Relaxed structures from a DFT study of CH3CH2CHC adsorbed on Si-terminated tetragonal WSi2(112)

They can include metastable forms and reference structures, such as a clean host or a free molecule. Learned potentials proposed many of the starting structures, and made any amorphous part.

A slab (C4H6Si60W24), relaxed in rev-vdW-DF2 with the first 48 atoms held:
94
Lattice="12.8777 0 0 -3.2607 9.6582 0 0 0 25" pbc="T T F"
Si 3.079 3.092 6
Si 9.518 3.092 6
Si -0.154 6.311 6
Si 6.285 6.311 6
Si 3.051 9.531 6
Si 9.49 9.531 6
Si 5.51 2.3 6.67
Si 11.949 2.3 6.67
Si 2.276 5.519 6.67
Si 8.715 5.519 6.67
Si -0.957 8.739 6.67
Si 5.482 8.739 6.67
W 1.479 1.485 7.322
W 7.918 1.485 7.322
W 4.685 4.705 7.322
W 11.124 4.705 7.322
W 1.451 7.924 7.322
W 7.89 7.924 7.322
Si 3.887 0.671 7.973
Si 10.326 0.671 7.973
Si 0.654 3.89 7.973
Si 7.093 3.89 7.973
Si 3.86 7.109 7.973
Si 10.299 7.109 7.973
Si 3.085 3.098 8.643
Si 9.524 3.098 8.643
Si -0.148 6.317 8.643
Si 6.29 6.317 8.643
Si 3.057 9.537 8.643
Si 9.496 9.537 8.643
W 5.493 2.283 9.294
W 11.932 2.283 9.294
W 2.26 5.503 9.294
W 8.699 5.503 9.294
W -0.973 8.722 9.294
W 5.465 8.722 9.294
Si 1.462 1.468 9.946
Si 7.901 1.468 9.946
Si 4.668 4.688 9.946
Si 11.107 4.688 9.946
Si 1.435 7.907 9.946
Si 7.874 7.907 9.946
Si 3.893 0.676 10.616
Si 10.332 0.676 10.616
Si 0.66 3.896 10.616
Si 7.099 3.896 10.616
Si 3.866 7.115 10.616
Si 10.304 7.115 10.616
W 3.078 3.097 11.277
W 9.513 3.09 11.278
W -0.154 6.312 11.275
W 6.281 6.315 11.29
W 3.061 9.525 11.309
W 9.486 9.523 11.266
Si 2.254 5.528 11.836
Si 5.506 2.3 11.892
Si 11.942 2.3 11.879
Si 8.714 5.511 11.886
Si -0.957 8.726 11.889
Si 5.47 8.733 11.926
Si 1.437 1.45 12.746
Si 7.923 1.496 12.747
Si 4.677 4.695 12.712
Si 7.911 7.909 12.656
Si 11.107 4.681 12.771
Si 1.425 7.904 12.787
W 3.899 0.704 13.179
W 10.361 0.695 13.174
W 0.677 3.902 13.17
W 7.114 3.945 13.18
W 3.894 7.099 13.247
W 10.322 7.143 13.185
Si 6.228 0.056 13.9
Si 3.071 3.044 13.878
Si 9.526 3.072 13.895
Si -0.158 6.315 13.889
Si 6.283 6.308 13.911
Si 9.464 9.505 13.884
Si 2.367 5.416 14.278
Si 12.048 2.284 14.397
Si 5.455 2.484 14.432
Si 8.829 5.493 14.404
Si -0.977 8.84 14.42
Si 5.83 8.659 14.507
C 3.998 8.593 14.968
C 3.458 7.553 15.755
H 2.369 7.572 15.925
H 4.023 4.749 16.442
H 5.317 6.876 16.604
C 4.242 6.877 16.853
C 3.785 5.474 17.238
H 2.698 5.441 17.421
H 4.14 7.543 17.733
H 4.288 5.134 18.155

A slab (C4H6Si60W24), relaxed in rev-vdW-DF2 with the first 48 atoms held:
94
Lattice="12.8777 0 0 -3.2607 9.6582 0 0 0 25" pbc="T T F"
Si 3.079 3.092 6
Si 9.518 3.092 6
Si -0.154 6.311 6
Si 6.285 6.311 6
Si 3.051 9.531 6
Si 9.49 9.531 6
Si 5.51 2.3 6.67
Si 11.949 2.3 6.67
Si 2.276 5.519 6.67
Si 8.715 5.519 6.67
Si -0.957 8.739 6.67
Si 5.482 8.739 6.67
W 1.479 1.485 7.322
W 7.918 1.485 7.322
W 4.685 4.705 7.322
W 11.124 4.705 7.322
W 1.451 7.924 7.322
W 7.89 7.924 7.322
Si 3.887 0.671 7.973
Si 10.326 0.671 7.973
Si 0.654 3.89 7.973
Si 7.093 3.89 7.973
Si 3.86 7.109 7.973
Si 10.299 7.109 7.973
Si 3.085 3.098 8.643
Si 9.524 3.098 8.643
Si -0.148 6.317 8.643
Si 6.29 6.317 8.643
Si 3.057 9.537 8.643
Si 9.496 9.537 8.643
W 5.493 2.283 9.294
W 11.932 2.283 9.294
W 2.26 5.503 9.294
W 8.699 5.503 9.294
W -0.973 8.722 9.294
W 5.465 8.722 9.294
Si 1.462 1.468 9.946
Si 7.901 1.468 9.946
Si 4.668 4.688 9.946
Si 11.107 4.688 9.946
Si 1.435 7.907 9.946
Si 7.874 7.907 9.946
Si 3.893 0.676 10.616
Si 10.332 0.676 10.616
Si 0.66 3.896 10.616
Si 7.099 3.896 10.616
Si 3.866 7.115 10.616
Si 10.304 7.115 10.616
W 3.08 3.09 11.273
W 9.513 3.09 11.276
W -0.151 6.311 11.281
W 6.278 6.32 11.309
W 3.048 9.524 11.29
W 9.487 9.53 11.28
Si 2.299 5.486 11.832
Si 5.492 2.305 11.893
Si 11.95 2.295 11.883
Si 8.712 5.516 11.892
Si -0.961 8.731 11.889
Si 5.473 8.729 11.924
Si 7.898 1.493 12.651
Si 11.105 4.673 12.709
Si 1.42 7.941 12.73
Si 7.884 7.932 12.738
Si 1.463 1.471 12.758
Si 4.656 4.686 12.791
W 3.934 0.695 13.194
W 10.348 0.712 13.176
W 0.673 3.908 13.171
W 7.135 3.897 13.183
W 3.859 7.146 13.236
W 10.323 7.141 13.174
Si 3.064 3.117 13.895
Si 9.5 3.059 13.894
Si 6.458 6.215 13.9
Si -0.27 6.32 13.894
Si 3.051 9.527 13.913
Si 9.451 9.533 13.894
Si 2.028 5.793 14.239
Si 5.515 2.372 14.419
Si 11.958 2.392 14.397
Si 8.932 5.423 14.425
Si -1.046 8.943 14.412
Si 5.408 9.076 14.508
C 5.335 7.245 14.965
C 4.276 6.704 15.731
H 4.28 5.614 15.888
H 1.479 7.321 16.433
H 3.628 8.563 16.605
C 3.612 7.485 16.841
C 2.201 7.049 17.221
H 2.145 5.96 17.383
H 4.276 7.361 17.72
H 1.873 7.54 18.148

A slab (C4H6Si60W24), relaxed in rev-vdW-DF2 with the first 48 atoms held:
94
Lattice="12.8777 0 0 -3.2607 9.6582 0 0 0 25" pbc="T T F"
Si 3.079 3.092 6
Si 9.518 3.092 6
Si -0.154 6.311 6
Si 6.285 6.311 6
Si 3.051 9.531 6
Si 9.49 9.531 6
Si 5.51 2.3 6.67
Si 11.949 2.3 6.67
Si 2.276 5.519 6.67
Si 8.715 5.519 6.67
Si -0.957 8.739 6.67
Si 5.482 8.739 6.67
W 1.479 1.485 7.322
W 7.918 1.485 7.322
W 4.685 4.705 7.322
W 11.124 4.705 7.322
W 1.451 7.924 7.322
W 7.89 7.924 7.322
Si 3.887 0.671 7.973
Si 10.326 0.671 7.973
Si 0.654 3.89 7.973
Si 7.093 3.89 7.973
Si 3.86 7.109 7.973
Si 10.299 7.109 7.973
Si 3.085 3.098 8.643
Si 9.524 3.098 8.643
Si -0.148 6.317 8.643
Si 6.29 6.317 8.643
Si 3.057 9.537 8.643
Si 9.496 9.537 8.643
W 5.493 2.283 9.294
W 11.932 2.283 9.294
W 2.26 5.503 9.294
W 8.699 5.503 9.294
W -0.973 8.722 9.294
W 5.465 8.722 9.294
Si 1.462 1.468 9.946
Si 7.901 1.468 9.946
Si 4.668 4.688 9.946
Si 11.107 4.688 9.946
Si 1.435 7.907 9.946
Si 7.874 7.907 9.946
Si 3.893 0.676 10.616
Si 10.332 0.676 10.616
Si 0.66 3.896 10.616
Si 7.099 3.896 10.616
Si 3.866 7.115 10.616
Si 10.304 7.115 10.616
W 3.079 3.094 11.27
W 9.517 3.092 11.282
W -0.156 6.304 11.267
W 6.29 6.302 11.317
W 3.045 9.533 11.267
W 9.481 9.53 11.279
Si 5.488 2.293 11.887
Si 11.949 2.291 11.884
Si 2.273 5.512 11.88
Si 8.709 5.526 11.902
Si -0.963 8.74 11.878
Si 5.478 8.742 11.89
Si 7.888 1.492 12.711
Si 11.137 4.677 12.668
Si 1.407 7.895 12.749
Si 1.46 1.459 12.767
Si 4.645 4.693 12.752
Si 7.903 7.928 12.76
W 3.912 0.69 13.175
W 10.348 0.718 13.182
W 0.688 3.923 13.182
W 7.135 3.927 13.239
W 10.338 7.127 13.179
W 3.861 7.159 13.178
Si 3.079 3.095 13.881
Si 9.529 3.064 13.904
Si -0.189 6.285 13.886
Si 6.185 6.508 13.906
Si 3.014 9.531 13.872
Si 9.49 9.503 13.899
Si 5.539 2.31 14.411
Si 12.069 2.279 14.396
Si 2.228 5.67 14.403
Si -0.873 8.746 14.388
Si 5.358 8.989 14.423
Si 9.155 5.356 14.557
C 7.098 5.238 14.866
C 7.877 5.369 16.084
H 7.749 7.498 16.323
H 8.047 4.427 16.631
C 7.806 6.6 16.964
H 9.938 6.792 17.356
H 6.861 6.568 17.538
C 8.995 6.71 17.918
H 9.066 5.824 18.568
H 8.906 7.595 18.562

A slab (C4H6Si60W24), relaxed in rev-vdW-DF2 with the first 48 atoms held:
94
Lattice="12.8777 0 0 -3.2607 9.6582 0 0 0 25" pbc="T T F"
Si 3.079 3.092 6
Si 9.518 3.092 6
Si -0.154 6.311 6
Si 6.285 6.311 6
Si 3.051 9.531 6
Si 9.49 9.531 6
Si 5.51 2.3 6.67
Si 11.949 2.3 6.67
Si 2.276 5.519 6.67
Si 8.715 5.519 6.67
Si -0.957 8.739 6.67
Si 5.482 8.739 6.67
W 1.479 1.485 7.322
W 7.918 1.485 7.322
W 4.685 4.705 7.322
W 11.124 4.705 7.322
W 1.451 7.924 7.322
W 7.89 7.924 7.322
Si 3.887 0.671 7.973
Si 10.326 0.671 7.973
Si 0.654 3.89 7.973
Si 7.093 3.89 7.973
Si 3.86 7.109 7.973
Si 10.299 7.109 7.973
Si 3.085 3.098 8.643
Si 9.524 3.098 8.643
Si -0.148 6.317 8.643
Si 6.29 6.317 8.643
Si 3.057 9.537 8.643
Si 9.496 9.537 8.643
W 5.493 2.283 9.294
W 11.932 2.283 9.294
W 2.26 5.503 9.294
W 8.699 5.503 9.294
W -0.973 8.722 9.294
W 5.465 8.722 9.294
Si 1.462 1.468 9.946
Si 7.901 1.468 9.946
Si 4.668 4.688 9.946
Si 11.107 4.688 9.946
Si 1.435 7.907 9.946
Si 7.874 7.907 9.946
Si 3.893 0.676 10.616
Si 10.332 0.676 10.616
Si 0.66 3.896 10.616
Si 7.099 3.896 10.616
Si 3.866 7.115 10.616
Si 10.304 7.115 10.616
W 3.073 3.099 11.308
W 9.522 3.092 11.284
W -0.157 6.306 11.287
W 6.282 6.31 11.281
W 3.047 9.529 11.275
W 9.492 9.528 11.271
Si 11.969 2.267 11.845
Si 5.506 2.298 11.892
Si 2.267 5.509 11.925
Si 8.713 5.511 11.887
Si -0.973 8.744 11.892
Si 5.482 8.734 11.884
Si 1.432 7.932 12.649
Si 7.899 1.453 12.71
Si 4.679 4.712 12.74
Si 11.097 4.72 12.732
Si 1.452 1.467 12.784
Si 7.873 7.911 12.757
W 3.929 0.678 13.183
W 10.344 0.689 13.17
W 0.656 3.922 13.228
W 7.121 3.922 13.175
W 3.88 7.15 13.178
W 10.346 7.135 13.194
Si 3.261 3.003 13.9
Si 9.403 3.096 13.903
Si -0.156 6.306 13.908
Si 6.244 6.314 13.896
Si 3.033 9.496 13.894
Si 9.475 9.558 13.891
Si 11.699 2.574 14.27
Si 5.727 2.204 14.424
Si 8.625 5.729 14.405
Si -0.956 8.818 14.417
Si 5.493 8.831 14.399
Si 2.19 5.853 14.513
C 2.12 4.021 14.964
C 1.053 3.439 15.69
H 1.099 2.349 15.836
H 0.198 5.235 16.53
C 0.326 4.172 16.795
H -0.687 3.756 16.933
H 2.112 4.508 18.001
C 1.116 4.053 18.105
H 1.254 2.999 18.39
H 0.587 4.561 18.924

A slab (C4H6Si60W24), relaxed in rev-vdW-DF2 with the first 48 atoms held:
94
Lattice="12.8777 0 0 -3.2607 9.6582 0 0 0 25" pbc="T T F"
Si 3.079 3.092 6
Si 9.518 3.092 6
Si -0.154 6.311 6
Si 6.285 6.311 6
Si 3.051 9.531 6
Si 9.49 9.531 6
Si 5.51 2.3 6.67
Si 11.949 2.3 6.67
Si 2.276 5.519 6.67
Si 8.715 5.519 6.67
Si -0.957 8.739 6.67
Si 5.482 8.739 6.67
W 1.479 1.485 7.322
W 7.918 1.485 7.322
W 4.685 4.705 7.322
W 11.124 4.705 7.322
W 1.451 7.924 7.322
W 7.89 7.924 7.322
Si 3.887 0.671 7.973
Si 10.326 0.671 7.973
Si 0.654 3.89 7.973
Si 7.093 3.89 7.973
Si 3.86 7.109 7.973
Si 10.299 7.109 7.973
Si 3.085 3.098 8.643
Si 9.524 3.098 8.643
Si -0.148 6.317 8.643
Si 6.29 6.317 8.643
Si 3.057 9.537 8.643
Si 9.496 9.537 8.643
W 5.493 2.283 9.294
W 11.932 2.283 9.294
W 2.26 5.503 9.294
W 8.699 5.503 9.294
W -0.973 8.722 9.294
W 5.465 8.722 9.294
Si 1.462 1.468 9.946
Si 7.901 1.468 9.946
Si 4.668 4.688 9.946
Si 11.107 4.688 9.946
Si 1.435 7.907 9.946
Si 7.874 7.907 9.946
Si 3.893 0.676 10.616
Si 10.332 0.676 10.616
Si 0.66 3.896 10.616
Si 7.099 3.896 10.616
Si 3.866 7.115 10.616
Si 10.304 7.115 10.616
W 3.075 3.085 11.288
W 9.514 3.091 11.281
W -0.154 6.307 11.269
W 6.28 6.311 11.276
W 3.045 9.537 11.316
W 9.495 9.532 11.288
Si -0.929 8.701 11.835
Si 5.5 2.291 11.921
Si 11.943 2.292 11.889
Si 2.259 5.525 11.889
Si 8.716 5.516 11.881
Si 5.477 8.738 11.893
Si 4.662 4.714 12.647
Si 1.448 1.508 12.718
Si 7.907 1.489 12.744
Si 7.87 7.892 12.704
Si 11.104 4.692 12.753
Si 1.424 7.905 12.798
W 3.892 0.703 13.23
W 10.352 0.704 13.175
W 0.701 3.914 13.192
W 7.113 3.935 13.173
W 3.901 7.115 13.181
W 10.318 7.129 13.169
Si 3.071 3.084 13.916
Si 9.471 3.094 13.896
Si -0.176 6.336 13.888
Si 6.266 6.282 13.895
Si 3.224 9.435 13.93
Si 9.358 9.527 13.912
Si -1.23 9.057 14.237
Si 11.846 2.525 14.408
Si 2.277 5.591 14.409
Si 8.723 5.62 14.391
Si 5.687 8.652 14.422
Si 5.422 2.65 14.489
C 5.355 0.831 14.97
C 4.3 0.365 15.784
H 1.349 7.888 15.849
H 3.671 1.133 16.261
C 1.087 8.715 16.53
H -1.042 8.22 16.663
H 1.942 8.797 17.23
C -0.172 8.387 17.325
H -0.04 7.469 17.914
H -0.435 9.204 18.014
